Relaxed structures from a DFT study of an O vacancy in a stack of monoclinic ZrO2(010) between TiN(001) electrodes with 5.5 more O per nm²

They can include metastable forms and reference structures, such as a clean host or a free molecule. Learned potentials proposed many of the starting structures, and made any amorphous part.

A periodic cell (N60O123Ti60Zr56, net moment 1 μB), relaxed in HSE06:
299
Lattice="10.6607 0 0 3.6445 10.1684 0 0.5174 -0.2549 30.6042" pbc="T T T"
Ti 4.975 3.647 0.03
Ti 3.357 6.18 0.015
Ti 12.137 8.571 0.004
Ti 8.299 9.236 0.033
N 11.199 2.289 0.143
Ti 9.862 6.655 0.099
Ti 5.818 7.694 0.054
N 6.133 9.859 0.12
N 8.926 0.431 0.209
N 4.838 1.32 0.17
N 7.203 3.052 0.19
N 3.045 3.926 0.22
N 5.393 5.639 0.211
N 11.95 6.414 0.163
N 3.666 8.161 0.214
N 10.218 8.952 0.238
N 9.551 4.705 0.269
N 7.843 7.248 0.254
N 0.36 0.093 2.236
Ti 8.958 0.521 2.216
N 6.869 0.941 2.203
Ti 4.8 1.355 2.192
N 2.728 1.771 2.207
Ti 11.293 2.154 2.158
N 9.245 2.608 2.207
N 5.103 3.486 2.174
N 11.647 4.305 2.167
N 7.487 5.158 2.235
N 3.356 6.05 2.187
N 9.898 6.827 2.224
N 5.748 7.737 2.204
Ti 3.679 8.241 2.231
N 12.275 8.552 2.196
N 8.138 9.398 2.165
Ti 6.062 9.921 2.204
Ti 7.209 3.022 2.251
Ti 3.003 3.81 2.261
Ti 9.592 4.671 2.298
Ti 5.39 5.599 2.301
Ti 11.971 6.431 2.283
Ti 7.837 7.264 2.312
Ti 10.213 9.005 2.297
N 8.938 0.512 4.345
N 4.795 1.353 4.326
Ti 2.726 1.759 4.339
N 11.335 2.192 4.319
N 7.185 3.05 4.328
Ti 5.099 3.478 4.319
N 3.052 3.889 4.334
Ti 11.671 4.274 4.303
Ti 7.48 5.164 4.342
Ti 3.377 6.025 4.301
N 11.955 6.421 4.339
Ti 9.88 6.849 4.343
Ti 5.755 7.724 4.317
N 3.675 8.147 4.349
Ti 8.149 9.402 4.285
N 6.057 9.834 4.332
Ti 0.321 0.107 4.384
Ti 6.89 0.927 4.358
Ti 9.265 2.598 4.352
N 9.575 4.722 4.351
N 5.433 5.605 4.353
N 7.818 7.281 4.372
Ti 12.258 8.578 4.351
N 10.202 8.972 4.358
Ti 8.917 0.561 6.438
N 2.742 1.766 6.425
Ti 7.228 3.041 6.396
N 5.133 3.483 6.442
Ti 3.023 3.886 6.418
Ti 9.613 4.685 6.399
Ti 5.4 5.647 6.403
Ti 11.998 6.392 6.394
Ti 7.804 7.32 6.424
Ti 3.687 8.112 6.438
Ti 10.152 8.982 6.423
N 0.314 0.098 6.499
N 6.864 0.94 6.497
Ti 4.791 1.307 6.454
Ti 11.322 2.222 6.457
N 9.264 2.612 6.492
N 11.658 4.303 6.498
N 7.511 5.158 6.461
N 3.365 6.025 6.482
N 9.896 6.826 6.482
N 5.73 7.734 6.503
N 12.271 8.562 6.499
N 8.12 9.405 6.46
Ti 6.084 9.83 6.489
N 4.839 1.482 8.395
N 11.367 2.177 8.449
N 3.118 3.845 8.412
N 5.45 5.596 8.42
N 11.96 6.461 8.414
N 5.892 9.883 8.43
N 7.202 3.048 8.499
N 9.577 4.693 8.45
N 7.874 7.265 8.508
N 10.187 8.925 8.46
N 8.895 0.578 8.578
Ti 5.116 3.518 8.553
Ti 9.96 6.652 8.632
N 3.65 8.109 8.561
Ti 0.283 0.21 8.686
Ti 6.908 1.048 8.657
Ti 7.458 5.151 8.7
Ti 12.247 8.477 8.66
Ti 5.652 7.74 8.777
Ti 11.756 4.227 8.927
Ti 3.331 5.986 8.901
Ti 2.927 1.566 9.035
Ti 9.308 2.718 9.014
Ti 8.36 9.085 9.054
O 3.782 0.286 10.224
O 2.096 5.093 10.315
O 5.084 3.421 10.53
O 10.652 3.546 10.459
O 7.498 5.071 10.514
O 10.171 6.231 10.517
O 6.054 8.091 10.5
O 10.691 0.571 10.606
O 6.775 0.849 10.581
O 4.283 6.123 10.596
O 11.998 8.61 10.551
O 2.468 2.399 10.663
O 8.973 8.558 10.774
O 8.525 2.543 10.937
Zr 8.757 0.309 11.459
Zr 9.142 4.643 11.545
Zr 3.536 4.431 11.552
Zr 6.406 2.519 11.838
Zr 11.524 2.147 11.928
Zr 10.604 7.59 11.965
Zr 7.898 9.77 11.968
Zr 5.235 7.213 12.122
O 4.861 1.302 12.786
O 9.103 6.281 12.835
O 10.014 1.116 12.95
O 3.67 6.07 12.94
O 12.053 8.868 13.042
O 2.276 3.575 13.057
O 10.343 3.631 13.101
O 4.993 3.688 13.133
O 7.661 3.706 13.102
O 2.116 0.983 13.174
O 7.455 1.122 13.15
O 4.179 8.572 13.168
O 6.761 8.607 13.157
O 9.416 8.814 13.248
O 11.653 6.325 13.318
O 6.391 6.177 13.406
Zr 3.583 2.288 14.13
Zr 13.314 7.396 14.082
Zr 8.923 2.339 14.16
Zr 8.045 7.289 14.217
Zr 6.229 4.534 14.615
Zr 11.583 4.632 14.567
Zr 5.369 9.62 14.579
Zr 10.765 9.708 14.619
O 3.464 0.567 15.286
O 8.743 0.648 15.382
O 2.535 5.71 15.368
O 7.896 5.655 15.411
O 2.133 3.205 15.69
O 4.781 3.189 15.674
O 7.458 3.176 15.738
O 10.146 3.238 15.669
O 3.908 8.301 15.676
O 9.263 8.282 15.722
O 11.916 8.328 15.701
O 6.58 8.294 15.757
O 0.797 0.613 16.007
O 6.087 0.624 16.022
O 5.237 5.664 16.041
O 10.576 5.7 16.02
Zr 3.542 4.599 16.744
Zr 13.384 9.688 16.75
Zr 8.911 4.581 16.796
Zr 8.05 9.682 16.752
Zr 6.185 2.304 17.233
Zr 11.526 2.308 17.197
Zr 5.319 7.357 17.194
Zr 10.668 7.394 17.202
O 9.82 1.24 17.915
O 3.618 6.299 17.938
O 4.46 1.209 17.959
O 8.985 6.298 17.951
O 2.309 3.669 18.261
O 4.974 3.682 18.339
O 7.641 3.683 18.287
O 10.316 3.693 18.338
O 4.131 8.758 18.309
O 6.787 8.788 18.295
O 9.462 8.773 18.348
O 12.13 8.775 18.254
O 1.764 1.227 18.724
O 7.155 1.22 18.678
O 6.299 6.315 18.671
O 11.638 6.321 18.674
Zr 3.514 2.309 19.397
Zr 8.876 2.295 19.383
Zr 8.028 7.37 19.392
Zr 13.341 7.408 19.372
Zr 5.453 9.612 19.745
Zr 6.238 4.596 19.826
Zr 11.574 4.611 19.82
Zr 10.725 9.673 19.824
O 8.855 0.578 20.534
O 2.634 5.696 20.537
O 7.962 5.66 20.535
O 3.356 0.612 20.617
O 2.124 3.23 20.948
O 4.787 3.221 20.876
O 10.132 3.195 20.881
O 6.623 8.278 20.939
O 9.277 8.29 20.881
O 11.94 8.283 20.94
O 3.973 8.485 20.859
O 7.461 3.215 20.965
O 6.115 0.592 21.253
O 5.292 5.696 21.281
O 10.615 5.656 21.288
Zr 3.591 4.612 22
Zr 8.898 4.58 22.011
Zr 8.057 9.673 22.01
Zr 13.337 9.665 22.051
Zr 6.198 2.312 22.448
Zr 10.665 7.372 22.435
Zr 11.526 2.426 22.482
Zr 5.367 7.392 22.472
O 9.872 1.242 23.125
O 3.635 6.328 23.143
O 8.948 6.305 23.146
O 4.532 1.206 23.168
O 2.318 3.727 23.498
O 4.994 3.691 23.55
O 7.668 3.687 23.543
O 6.793 8.746 23.483
O 4.11 8.784 23.517
O 9.454 8.763 23.526
O 12.107 8.768 23.474
O 10.322 3.724 23.552
O 1.854 1.208 23.728
O 7.215 1.228 23.831
O 6.281 6.293 23.924
O 11.638 6.306 23.887
Zr 3.525 2.308 24.588
Zr 7.989 7.349 24.62
Zr 13.317 7.354 24.62
Zr 8.895 2.321 24.652
Zr 5.33 9.735 25.03
Zr 10.695 9.707 24.986
Zr 6.275 4.565 25.128
Zr 11.602 4.646 25.134
O 3.339 0.62 25.717
O 8.669 0.682 25.844
O 7.923 5.707 25.833
O 2.614 5.693 25.881
O 3.863 8.304 26.045
O 4.821 3.141 26.082
O 2.187 3.18 26.143
O 10.201 3.286 26.059
O 9.233 8.285 26.074
O 11.898 8.385 26.093
O 6.513 8.353 26.2
O 5.904 0.551 26.324
O 11.273 0.679 26.301
O 7.512 3.224 26.297
O 10.568 5.834 26.44
O 5.2 5.605 26.474
Zr 7.953 9.643 27.182
Zr 13.341 9.665 27.246
Zr 3.624 4.415 27.338
Zr 9.084 4.667 27.31
Zr 6.178 2.129 27.582
Zr 5.125 7.33 27.557
Zr 10.604 7.656 27.642
Zr 11.574 2.258 27.664
O 4.434 1.092 28.373
O 4.221 8.943 28.462
O 10.047 3.321 28.595
O 2.066 3.792 28.644
O 12.265 8.417 28.645
O 2.062 0.861 28.716
O 7.401 1.016 28.719
O 10.2 0.972 28.676
O 5.233 3.51 28.709
O 3.902 6.001 28.678
O 9.137 8.767 28.656
O 7.797 4.819 28.805
O 10.166 6.18 28.847
O 6.543 7.572 28.841
Ti 0.702 -0.073 29.945
Ti 3.388 1.179 30.069
Ti 9.798 2.491 30.306
Ti 7.379 0.821 30.504
Ti 12.317 4.03 30.57
Ti 7.941 4.91 30.572
